Relaxed structures from a DFT study of interstitial H next to interstitial H in C (Fd-3m)

They can include metastable forms, forms that only their symmetry keeps from distorting, and reference structures, such as a clean host or a free molecule. Many lattices were held, and may come from another functional. Learned potentials proposed many of the starting structures, and made any amorphous part.

A supercell with the defect (216 C and 2 H atoms), relaxed in r2SCAN:
218
Lattice="0 0 10.6793 0 -10.6793 0 10.6793 0 0" pbc="T T T"
C 0.442 -10.236 0.443
C 7.565 -10.236 0.445
C 9.344 -8.455 0.446
C 0.445 -6.675 0.447
C 7.566 -6.674 0.445
C 2.224 -4.895 0.445
C 5.785 -4.894 0.445
C 9.344 -4.897 0.443
C 0.442 -3.119 0.437
C 4.005 -3.116 0.446
C 7.563 -3.116 0.443
C 2.224 -1.338 0.443
C 5.785 -1.336 0.447
C 9.34 -1.338 0.437
C 4.006 -10.234 0.45
C 2.225 -8.453 0.45
C 5.789 -8.453 0.451
C 4.007 -6.671 0.451
C 3.114 -9.345 1.338
C 6.676 -9.344 1.337
C 10.23 -9.348 1.332
C 1.334 -7.566 1.338
C 4.896 -7.563 1.339
C 8.455 -7.566 1.335
C 3.115 -5.783 1.337
C 6.675 -5.785 1.335
C 10.233 -5.789 1.334
C 1.333 -4.014 1.325
C 4.893 -4.005 1.335
C 8.451 -4.008 1.331
C 3.112 -2.229 1.332
C 6.671 -2.227 1.334
C 10.227 -2.232 1.323
C 1.33 -0.45 1.329
C 4.893 -0.446 1.338
C 8.445 -0.447 1.325
C 2.22 -10.24 2.223
C 5.784 -10.234 2.226
C 9.326 -10.241 2.206
C 0.444 -8.46 2.226
C 4.005 -8.455 2.227
C 7.566 -8.455 2.224
C 2.226 -6.675 2.226
C 5.786 -6.674 2.225
C 9.344 -6.678 2.224
C 0.442 -4.902 2.22
C 4.005 -4.894 2.224
C 7.563 -4.897 2.223
C 2.219 -3.133 2.206
C 5.781 -3.115 2.224
C 9.339 -3.121 2.218
C 0.433 -1.348 2.205
C 3.999 -1.337 2.226
C 7.558 -1.338 2.22
C 1.328 -9.361 3.114
C 4.896 -9.344 3.115
C 8.452 -9.348 3.11
C 3.115 -7.564 3.115
C 6.679 -7.564 3.112
C 10.235 -7.57 3.115
C 1.334 -5.788 3.114
C 4.895 -5.78 3.112
C 8.454 -5.789 3.113
C 3.112 -4.007 3.11
C 6.671 -4.006 3.113
C 10.227 -4.017 3.107
C 1.326 -2.262 3.077
C 4.89 -2.224 3.115
C 8.443 -2.232 3.107
C 3.099 -0.452 3.114
C 10.197 -0.454 3.077
C 6.671 -0.446 3.114
C 0.396 -10.268 3.955
C 4.001 -10.235 4.008
C 7.564 -10.236 4.001
C 2.225 -8.459 4.008
C 9.346 -8.46 4.003
C 5.795 -8.449 4.002
C 0.446 -6.679 4.005
C 4.011 -6.665 4.002
C 7.568 -6.675 4.004
C 2.224 -4.896 4.001
C 5.785 -4.892 4.004
C 9.34 -4.902 4.001
C 0.433 -3.135 3.992
C 3.999 -3.114 4.003
C 7.558 -3.12 4.001
C 2.192 -1.383 3.956
C 5.781 -1.334 4.005
C 9.325 -1.348 3.992
C 1.175 -0.604 4.735
C 10.234 -9.361 4.887
C 3.172 -9.288 4.879
C 6.681 -9.343 4.893
C 1.338 -7.566 4.897
C 8.458 -7.566 4.894
C 4.933 -7.526 4.889
C 3.117 -5.778 4.893
C 6.683 -5.777 4.895
C 10.234 -5.788 4.893
C 1.33 -4.01 4.889
C 4.893 -4.001 4.894
C 8.445 -4.014 4.892
C 10.197 -2.263 4.886
C 3.099 -2.225 4.888
C 6.671 -2.225 4.894
C 8.449 -0.45 4.889
C 4.893 -0.442 4.898
H 1.761 -0.013 5.327
C 5.798 -10.233 5.786
C 9.343 -10.24 5.779
C 0.449 -8.459 5.784
C 7.571 -8.453 5.784
C 4.072 -8.387 5.757
C 2.227 -6.662 5.786
C 5.805 -6.655 5.785
C 9.346 -6.675 5.785
C 0.442 -4.896 5.783
C 4.006 -4.889 5.784
C 7.565 -4.895 5.783
C 2.22 -3.116 5.779
C 5.784 -3.114 5.785
C 9.326 -3.134 5.777
C 0.396 -1.384 5.751
C 4.001 -1.332 5.784
C 7.564 -1.338 5.783
C 2.54 -9.921 6.098
C 1.32 -9.288 6.731
H 3.124 -9.336 6.682
C 4.941 -9.336 6.683
C 8.458 -9.346 6.673
C 6.687 -7.556 6.677
C 10.235 -7.564 6.675
C 3.124 -7.518 6.683
C 1.333 -5.778 6.676
C 4.903 -5.772 6.677
C 8.457 -5.783 6.674
C 3.114 -4.001 6.673
C 6.676 -4.003 6.674
C 10.23 -4.008 6.671
C 1.328 -2.225 6.658
C 4.896 -2.224 6.675
C 8.452 -2.229 6.671
C 3.172 -0.46 6.731
C 10.234 -0.452 6.658
C 6.681 -0.447 6.676
C 4.072 -10.262 7.632
C 0.449 -10.235 7.56
C 7.571 -10.234 7.565
C 9.347 -8.455 7.564
C 2.197 -8.387 7.632
C 5.804 -8.447 7.572
C 0.443 -6.665 7.57
C 4.013 -6.656 7.572
C 7.571 -6.671 7.566
C 2.225 -4.889 7.565
C 5.789 -4.888 7.566
C 9.344 -4.894 7.564
C 0.444 -3.114 7.558
C 4.005 -3.112 7.564
C 7.566 -3.116 7.564
C 2.225 -1.332 7.56
C 5.795 -1.337 7.57
C 9.346 -1.337 7.558
C 10.235 -2.224 8.449
C 3.124 -9.336 8.5
C 6.687 -9.342 8.462
C 10.235 -9.344 8.455
C 4.9 -7.56 8.459
C 8.459 -7.563 8.456
C 1.329 -7.526 8.492
C 3.117 -5.772 8.462
C 6.678 -5.782 8.455
C 10.232 -5.78 8.455
C 1.334 -4.001 8.452
C 4.896 -4.001 8.456
C 8.455 -4.005 8.453
C 3.115 -2.224 8.455
C 6.679 -2.227 8.455
C 4.933 -0.451 8.493
C 1.338 -0.442 8.453
C 8.458 -0.446 8.452
C 9.346 -10.234 9.343
C 7.571 -8.453 9.348
C 5.788 -6.672 9.347
C 9.346 -6.674 9.345
C 0.445 -4.892 9.344
C 4.007 -4.888 9.348
C 7.566 -4.894 9.344
C 2.226 -3.114 9.343
C 5.786 -3.114 9.345
C 9.344 -3.115 9.34
C 0.446 -1.334 9.34
C 7.568 -1.336 9.344
C 2.227 -10.233 9.357
C 5.805 -10.234 9.364
C 0.443 -8.449 9.354
C 4.013 -8.447 9.363
C 2.226 -6.655 9.364
C 4.011 -1.337 9.354
C 1.333 -9.343 10.241
C 4.903 -9.342 10.246
C 8.457 -9.344 10.235
C 3.117 -7.556 10.246
C 6.678 -7.563 10.237
C 10.232 -7.564 10.239
C 1.336 -5.777 10.242
C 4.896 -5.782 10.237
C 8.455 -5.785 10.234
C 3.115 -4.003 10.235
C 6.675 -4.005 10.234
C 10.233 -4.006 10.23
C 1.334 -2.225 10.231
C 4.895 -2.227 10.239
C 8.454 -2.227 10.23
C 3.117 -0.447 10.241
C 6.683 -0.444 10.242
C 10.234 -0.446 10.23
